Relaxed surfaces of Na4Ag4GaAl7O16 (P3m1)

Miller indices refer to the conventional cell with roughly a = 5.8 Å, c = 11.4 Å. A slab's termination, or an adsorbate's site, needn't be the most stable one. Unless it was free, the lattice is the bulk crystal's, which may come from another functional.

A (01-11) slab (12 Ag, 21 Al, 3 Ga, 12 Na and 48 O atoms), relaxed in r2SCAN with the first 32 atoms held:
96
Lattice="5.7742 0 0 -2.8871 12.4727 0 0 0 27.9706" pbc="T T F"
O -1.443 10.184 11.991
O 1.443 10.184 11.991
Al 0 11.383 12.377
Al 2.887 11.384 12.376
O 1.443 0.163 12.738
O 4.331 0.163 12.738
Na 0 2.002 12.842
Ag -1.446 8.251 12.84
Ag 1.446 8.251 12.84
Na 2.887 1.983 12.852
O 1.481 3.814 12.937
O 4.293 3.814 12.937
Ga 0 5.104 13.305
Al 2.887 5.093 13.308
O 1.485 6.326 13.706
O 4.29 6.326 13.706
O 0 11.184 14.284
O 2.887 11.187 14.283
Al -1.444 12.386 14.667
Al 1.444 12.386 14.667
O 0 1.17 15.027
O 2.887 1.166 15.029
Na 1.445 3.005 15.134
Na 4.33 3.005 15.134
Ag 0 9.245 15.132
Ag 2.887 9.251 15.126
O 2.887 4.835 15.243
O 0 4.842 15.286
Al 1.442 6.097 15.601
Al 4.332 6.097 15.601
O 2.887 7.3 15.931
O 0 7.309 15.979
O -1.444 8.192 7.5
O 1.444 8.192 7.5
Al 0 9.218 7.99
Al 2.887 9.216 7.991
Na 0 12.399 7.982
Na 2.887 12.392 7.965
Ag 1.439 6.201 8.165
Ag 4.335 6.201 8.165
O -1.443 10.554 8.158
O 1.443 10.554 8.158
O 1.39 1.801 8.334
O 4.384 1.801 8.334
Al 0 2.925 8.837
Ga 2.887 2.908 8.77
O 1.405 4.239 9.022
O 4.369 4.239 9.022
O 0 9.175 9.821
O 2.887 9.172 9.821
Al -1.444 10.401 10.106
Al 1.444 10.401 10.106
O 0 11.639 10.435
O 2.887 11.636 10.437
Na 1.443 0.933 10.523
Na 4.331 0.933 10.523
Ag 0 7.199 10.534
Ag 2.887 7.196 10.54
O 0 2.799 10.689
O 2.887 2.81 10.716
Al 1.451 4.077 11.003
Al 4.323 4.077 11.003
O 0 5.253 11.317
O 2.887 5.267 11.371
O -1.445 12.212 16.586
O 1.445 12.212 16.586
Al 0 0.914 16.951
Al 2.887 0.913 16.953
O 1.445 2.186 17.274
O 4.329 2.186 17.274
Na 2.887 4.073 17.446
Ag -1.441 10.293 17.437
Ag 1.441 10.293 17.437
Na 0 4.052 17.457
O 1.408 5.822 17.538
O 4.366 5.822 17.538
Al 0 7.084 17.887
Ga 2.887 7.086 17.898
O -1.4 8.339 18.2
O 1.4 8.339 18.2
O 0 0.769 18.926
O 2.887 0.765 18.933
Al 1.445 2.066 19.121
Al 4.329 2.066 19.121
O 0 3.143 19.598
O 2.887 3.149 19.589
O 0 6.918 19.842
Ag 0 11.273 19.823
Ag 2.887 11.29 19.798
O 2.887 6.934 19.932
Na 1.441 5.052 20.008
Na 4.334 5.052 20.008
Al -1.437 8.269 20.035
Al 1.437 8.269 20.035
O 0 9.287 20.543
O 2.887 9.313 20.479

A (11-20) slab (16 Ag, 28 Al, 4 Ga, 16 Na and 64 O atoms), relaxed in r2SCAN:
128
Lattice="10.0012 0 0 0 11.4264 0 0 0 26.4504" pbc="T T F"
Na 7.483 11.408 7.239
O 2.166 3.592 7.337
Ag 2.467 5.739 7.339
O 9.199 1.821 7.461
O 2.753 7.877 7.483
O 5.767 9.61 7.508
Al 0.693 2.706 7.782
Al 4.268 8.727 7.84
Na 0.03 11.321 8.646
Na 4.956 0.088 8.678
O 4.876 3.6 8.786
Ag 4.99 5.659 8.843
O 6.744 1.536 8.901
O 1.6 1.658 8.932
Ga 3.182 2.886 8.881
Ag 0.008 5.768 8.852
O 0.21 7.817 8.861
O 8.259 9.844 8.897
Al 8.307 2.442 8.971
O 9.862 3.671 9.039
Al 1.834 8.556 9.007
Al 6.686 8.965 9.008
O 3.373 9.75 9.008
O 5.135 7.749 9.064
Al 5.772 2.617 10.138
Al 9.235 8.784 10.148
Na 2.497 0.01 10.234
O 4.125 1.63 10.246
O 7.414 3.597 10.177
Ag 7.497 5.718 10.225
O 0.91 9.775 10.223
O 9.205 1.582 10.349
O 7.564 7.84 10.261
O 2.374 3.637 10.431
Ag 2.5 5.714 10.37
O 5.836 9.805 10.419
Na 7.509 11.417 10.367
Al 0.773 2.642 10.469
O 2.625 7.793 10.455
Al 4.241 8.775 10.51
Na 4.987 0.01 11.749
O 4.952 3.583 11.701
O 0.057 7.858 11.713
Na 0.021 11.395 11.744
O 1.642 1.633 11.808
O 6.597 1.63 11.752
Al 3.307 2.632 11.768
Ga 8.259 2.662 11.786
Ag 5.016 5.699 11.768
Ag 9.992 5.741 11.768
Al 1.709 8.788 11.806
Al 6.747 8.777 11.801
O 3.37 9.785 11.834
O 8.37 9.784 11.757
O 9.972 3.612 11.853
O 5.081 7.829 11.873
Al 5.781 2.645 13.146
Al 9.222 8.786 13.139
Na 2.505 0.006 13.228
Na 7.505 0.006 13.223
O 4.153 1.619 13.151
O 2.426 3.619 13.197
Ag 7.501 5.724 13.193
O 7.56 7.829 13.198
O 0.88 9.796 13.186
O 9.154 1.619 13.3
Al 0.781 2.645 13.304
O 7.426 3.619 13.253
Ag 2.5 5.724 13.258
O 2.559 7.829 13.252
Al 4.221 8.786 13.312
O 5.88 9.796 13.265
O 6.642 1.633 14.642
O 4.972 3.612 14.598
O 0.081 7.829 14.577
Al 1.746 8.777 14.649
Al 6.71 8.788 14.645
O 8.37 9.785 14.616
Na 9.988 0.01 14.701
O 1.597 1.63 14.698
Al 8.307 2.632 14.682
Ga 3.258 2.662 14.664
O 9.953 3.583 14.749
Ag 0.015 5.699 14.682
Ag 4.992 5.741 14.682
O 5.058 7.858 14.737
O 3.369 9.784 14.693
Na 5.022 11.395 14.706
Al 9.241 8.775 15.94
Al 5.773 2.642 15.981
O 7.374 3.637 16.019
O 7.626 7.793 15.995
O 0.835 9.805 16.031
O 4.205 1.582 16.102
Ag 7.501 5.714 16.08
Na 2.509 11.417 16.084
Na 7.498 0.01 16.216
O 9.126 1.63 16.204
Ag 2.496 5.718 16.226
O 2.563 7.84 16.189
O 5.911 9.775 16.227
Al 0.771 2.617 16.313
O 2.413 3.597 16.273
Al 4.234 8.784 16.303
O 4.861 3.671 17.412
O 0.134 7.749 17.386
Al 6.835 8.556 17.444
Al 1.685 8.965 17.443
O 8.374 9.75 17.443
O 1.744 1.536 17.549
O 6.601 1.658 17.519
Al 3.306 2.442 17.479
Ga 8.183 2.886 17.57
Ag 9.99 5.659 17.608
Ag 5.008 5.768 17.598
O 5.211 7.817 17.589
O 3.259 9.844 17.553
O 9.877 3.6 17.664
Na 9.957 0.088 17.772
Na 5.031 11.321 17.805
Al 9.269 8.727 18.611
Al 5.694 2.706 18.668
O 0.766 9.61 18.942
O 4.198 1.821 18.99
O 7.753 7.877 18.967
O 7.167 3.592 19.113
Ag 7.467 5.739 19.111
Na 2.483 11.408 19.212

A (01-11) slab (12 Ag, 21 Al, 3 Ga, 12 Na and 48 O atoms), relaxed in r2SCAN with the first 32 atoms held:
96
Lattice="5.7742 0 0 -2.8871 12.4727 0 0 0 27.986" pbc="T T F"
O 0 9.182 11.991
O 2.887 9.179 11.991
Al -1.443 10.381 12.375
Al 1.443 10.381 12.375
O 0 11.638 12.735
O 2.887 11.634 12.737
Na 1.442 1.001 12.842
Na 4.332 1.001 12.842
Ag 0 7.246 12.834
Ag 2.887 7.24 12.84
O 0 2.83 12.95
O 2.887 2.838 12.994
Al 1.445 4.092 13.309
Al 4.329 4.092 13.309
O 0 5.295 13.639
O 2.887 5.304 13.687
O -1.443 10.184 14.28
O 1.443 10.184 14.28
Al 0 11.383 14.666
Al 2.887 11.384 14.665
O 1.443 0.163 15.027
O 4.331 0.163 15.027
Na 0 2.002 15.131
Na 2.887 1.983 15.141
Ag -1.446 8.251 15.129
Ag 1.446 8.251 15.129
O 1.481 3.814 15.225
O 4.293 3.814 15.225
Ga 0 5.104 15.594
Al 2.887 5.093 15.597
O 1.485 6.326 15.995
O 4.29 6.326 15.995
O 0 7.19 7.504
O 2.887 7.198 7.497
Al -1.443 8.222 7.987
Al 1.443 8.222 7.987
Na -1.442 11.411 7.98
Na 1.442 11.411 7.98
Ag 2.887 5.201 8.141
Ag 0 5.195 8.169
O 0 9.557 8.154
O 2.887 9.56 8.156
O 0 0.842 8.334
O 2.887 0.817 8.382
Al 1.439 1.913 8.815
Al 4.335 1.913 8.815
O 2.887 3.209 8.927
O 0 3.225 9.02
O -1.444 8.176 9.816
O 1.444 8.176 9.816
Al 0 9.401 10.103
Al 2.887 9.4 10.104
O -1.443 10.635 10.436
O 1.443 10.635 10.436
Ag 1.442 6.203 10.532
Ag 4.333 6.203 10.532
Na 0 12.402 10.528
Na 2.887 12.39 10.513
O 1.404 1.783 10.667
O 4.37 1.783 10.667
Al 0 3.077 11.005
Ga 2.887 3.092 10.99
O 1.404 4.285 11.386
O 4.37 4.285 11.386
O 0 11.206 16.586
O 2.887 11.207 16.587
Al -1.444 12.382 16.95
Al 1.444 12.382 16.95
O 0 1.186 17.269
O 2.887 1.183 17.272
Na 1.443 3.074 17.445
Na 4.331 3.074 17.445
Ag 0 9.282 17.437
Ag 2.887 9.281 17.437
O 0 4.847 17.603
O 2.887 4.841 17.554
Al 1.448 6.087 17.895
Al 4.327 6.087 17.895
O 0 7.317 18.177
O 2.887 7.31 18.161
O -1.445 12.238 18.925
O 1.445 12.238 18.925
Al 0 1.066 19.114
Al 2.887 1.067 19.115
O 1.444 2.144 19.588
O 4.33 2.144 19.588
O 1.405 5.902 19.843
O 4.369 5.902 19.843
Ag -1.436 10.287 19.807
Ag 1.436 10.287 19.807
Na 0 4.028 20
Na 2.887 4.061 19.982
Al 0 7.244 20.014
Ga 2.887 7.281 20.086
O -1.385 8.322 20.553
O 1.385 8.322 20.553

A (02-23) slab (20 Ag, 35 Al, 5 Ga, 20 Na and 80 O atoms), relaxed in r2SCAN with the first 44 atoms held:
160
Lattice="5.7742 0 0 -2.8871 27.3369 0 0 0 25.2709" pbc="T T F"
O 1.444 13.208 10.755
O 4.33 13.208 10.755
O 0 26.88 10.753
O 2.887 26.877 10.756
Ag 1.446 8.901 11.59
Ag 4.328 8.901 11.59
Ag 0 22.567 11.586
Ag 2.887 22.562 11.594
O 1.481 4.544 12.429
O 4.293 4.544 12.429
O 0 18.233 12.442
O 0 12.035 12.522
O 2.887 12.038 12.522
O 2.887 18.248 12.483
O -1.443 25.706 12.52
O 1.443 25.706 12.52
Na 0 2.742 12.64
Ga 0 5.877 12.577
Al 2.887 5.867 12.581
Na -1.442 16.411 12.641
Na 1.442 16.411 12.641
Al -1.445 19.537 12.584
Al 1.445 19.537 12.584
Na 2.887 2.724 12.653
Al 1.444 13.284 12.699
Al 4.331 13.284 12.699
O 0 20.779 12.708
Al 0 26.953 12.699
Al 2.887 26.954 12.699
O 1.443 0.911 12.845
O 4.331 0.911 12.845
O 1.485 7.149 12.767
O 4.29 7.149 12.767
O 0 14.58 12.846
O 2.887 14.583 12.843
O 2.887 20.795 12.753
Ag 0 10.265 13.684
Ag 2.887 10.271 13.676
Ag -1.446 23.942 13.681
Ag 1.446 23.942 13.681
O 2.887 5.936 14.532
O -1.481 19.584 14.52
O 1.481 19.584 14.52
O 0 5.951 14.573
Ag 4.362 6.173 7.583
Ag -0.003 19.815 7.597
O 4.371 1.801 8.235
Na 1.444 13.599 8.191
Na 4.331 13.599 8.191
O 0 15.494 8.24
Na 2.876 27.248 8.175
Na -0.008 27.269 8.195
O 1.38 1.737 8.257
O 2.887 15.422 8.303
O 0.002 9.347 8.38
O 2.892 9.341 8.384
O -1.444 23.016 8.376
O 1.442 23.018 8.375
Ga 2.854 2.965 8.494
O 1.404 4.263 8.538
O 4.373 4.282 8.532
Al -1.466 16.629 8.55
Al 1.467 16.629 8.55
O 0 17.923 8.537
O 2.887 17.881 8.467
Al 0.022 2.983 8.561
Al 1.447 10.455 8.708
Al 4.332 10.454 8.711
O 0.001 11.779 8.659
O 2.888 11.774 8.658
Al -0.001 24.126 8.71
Al 2.886 24.124 8.708
O -1.445 25.445 8.659
O 1.441 25.448 8.659
Ag 0.036 7.537 9.437
Ag 2.87 7.528 9.441
Ag -1.463 21.212 9.442
Ag 1.462 21.212 9.44
O -0.015 3.172 10.416
O 2.896 3.189 10.438
Al 1.451 4.497 10.432
O -1.395 16.816 10.403
O 1.395 16.816 10.403
Ga 2.887 18.189 10.408
Na 4.328 1.322 10.536
Al 4.324 4.478 10.487
O 1.444 10.692 10.52
O 4.332 10.693 10.521
Na 0 14.967 10.535
Al 0 18.141 10.495
O -0.001 24.363 10.521
O 2.886 24.358 10.521
Na 1.442 1.322 10.553
O -0.001 5.738 10.571
O 2.89 5.756 10.62
Al 0.001 11.951 10.623
Al 2.888 11.955 10.621
Na 2.887 14.987 10.565
O -1.401 19.448 10.633
O 1.401 19.448 10.632
Al -1.445 25.624 10.621
Al 1.443 25.623 10.623
O 1.442 13.393 14.64
O 4.332 13.393 14.64
O 0.003 27.06 14.64
O 2.885 27.056 14.644
Na 1.443 4.161 14.717
Na 4.331 4.16 14.734
Al 1.448 7.21 14.676
Al 4.326 7.211 14.675
Na 0 17.826 14.734
Na 2.887 17.809 14.73
Ga 0 20.875 14.682
Al 2.887 20.874 14.671
Al 1.443 0.966 14.83
Al 4.332 0.987 14.776
O 0 8.477 14.77
O 2.887 8.471 14.754
Al 2.887 14.637 14.828
Al 0 14.658 14.775
O -1.487 22.17 14.792
O 1.487 22.169 14.79
O -0.012 2.291 14.852
O 2.901 2.289 14.855
O -1.43 15.959 14.855
O 1.43 15.959 14.855
Ag 1.463 11.628 15.829
Ag 4.311 11.627 15.83
Ag -0.027 25.294 15.822
Ag 2.913 25.285 15.85
O 1.405 7.361 16.64
O 4.369 7.359 16.64
Al 0 8.694 16.589
O 2.887 21.042 16.64
Al -1.451 22.383 16.612
Al 1.45 22.383 16.609
O 1.444 1.22 16.71
O 4.332 1.199 16.724
Al 0.031 2.478 16.699
Al 2.858 2.479 16.7
Ga 2.886 8.734 16.656
O 0 14.868 16.728
O 2.887 14.888 16.709
Al -1.473 16.147 16.703
Al 1.473 16.147 16.703
O 0 21.071 16.725
O 0 23.502 16.897
O 4.331 3.62 17
O 1.445 3.681 16.982
O 1.384 9.859 16.964
O 4.389 9.858 16.964
O 0 17.292 16.999
O 2.887 17.348 16.991
O 2.885 23.488 16.96
Na -0.002 5.511 17.097
Na 2.888 5.532 17.073
Na -1.446 19.199 17.101
Na 1.446 19.199 17.101
Ag 0.001 12.982 17.695
Ag 1.422 26.652 17.689

A (01-12) slab (12 Ag, 21 Al, 3 Ga, 12 Na and 48 O atoms), relaxed in r2SCAN with the first 36 atoms held:
96
Lattice="5.7742 0 0 0 15.1851 0 0 0 26.1157" pbc="T T F"
Na 1.442 1.645 11.18
Na 4.332 1.645 11.18
Ag 1.446 9.248 11.173
Ag 4.328 9.248 11.173
O 0 15.045 11.635
O 2.887 15.048 11.632
O 0 12.48 11.665
O 2.887 12.483 11.663
Al 1.444 13.741 11.668
Al 4.331 13.741 11.668
O 1.481 5.047 12.604
O 4.293 5.047 12.604
Ga 0 6.388 12.566
Al 2.887 6.378 12.572
O 1.485 7.674 12.579
O 4.29 7.674 12.579
Na 0 3.291 13.06
Na 2.887 3.275 13.075
Ag 0 10.887 13.059
Ag 2.887 10.891 13.051
Al 0 0.204 13.549
Al 2.887 0.203 13.549
O 1.443 1.506 13.516
O 4.331 1.506 13.516
O 1.445 14.128 13.543
O 4.33 14.128 13.543
O 2.887 9.274 14.407
O 0 6.736 14.534
O 2.887 6.716 14.494
Al 1.442 8.027 14.456
Al 4.332 8.027 14.456
O 0 9.297 14.451
Na 1.445 4.939 14.943
Na 4.33 4.939 14.943
Ag 1.441 12.541 14.936
Ag 4.333 12.541 14.936
Na 1.444 13.109 7.195
Ag 4.359 6.035 7.567
O 2.898 9.204 7.949
O 5.768 9.207 7.945
O 0.014 11.629 7.891
O 2.874 11.627 7.89
Al 1.446 10.334 8.145
Al 4.332 10.395 8.103
O 1.382 1.72 8.828
O 4.372 1.786 8.818
O 1.405 4.26 8.785
O 4.374 4.28 8.77
Ga 2.857 2.98 8.909
Al 0.021 3.004 8.974
Ag 0.034 7.587 9.244
Ag 2.87 7.581 9.249
Na 2.914 15.176 9.206
Na 5.734 15.153 9.203
O 1.444 13.414 9.686
Al 2.9 12.14 9.778
Al 5.762 12.139 9.779
O 4.329 13.413 9.753
O 1.444 10.877 9.89
O 4.332 10.875 9.872
Al 1.451 4.738 10.64
O 5.773 5.972 10.607
Al 4.325 4.728 10.691
O 2.89 5.998 10.653
O 2.897 3.438 10.81
O 5.761 3.419 10.79
O 2.9 3.145 15.326
O 5.762 3.146 15.323
O 2.89 0.585 15.445
O 5.772 0.58 15.45
Al 4.332 1.837 15.414
Al 1.442 1.826 15.465
O 1.401 10.942 16.257
O 4.37 10.944 16.275
O 4.366 8.334 16.378
Ga 2.898 9.64 16.372
Al 5.761 9.644 16.358
O 1.405 8.335 16.452
Ag 2.859 14.199 16.849
Na 2.917 6.573 16.919
Na 5.741 6.561 16.949
Ag 0.025 14.194 16.879
Al 0.027 3.553 17.133
Al 2.86 3.554 17.133
O 1.443 2.319 17.303
O 4.331 2.299 17.327
O 4.33 4.733 17.272
O 1.444 4.792 17.264
Al 1.435 11.477 18.012
Al 4.336 11.416 18.053
O 2.894 12.611 18.169
O 5.763 12.603 18.23
O 0.009 10.166 18.254
O 2.868 10.209 18.333
Ag 4.307 0.552 18.548
Na 1.435 8.698 18.963
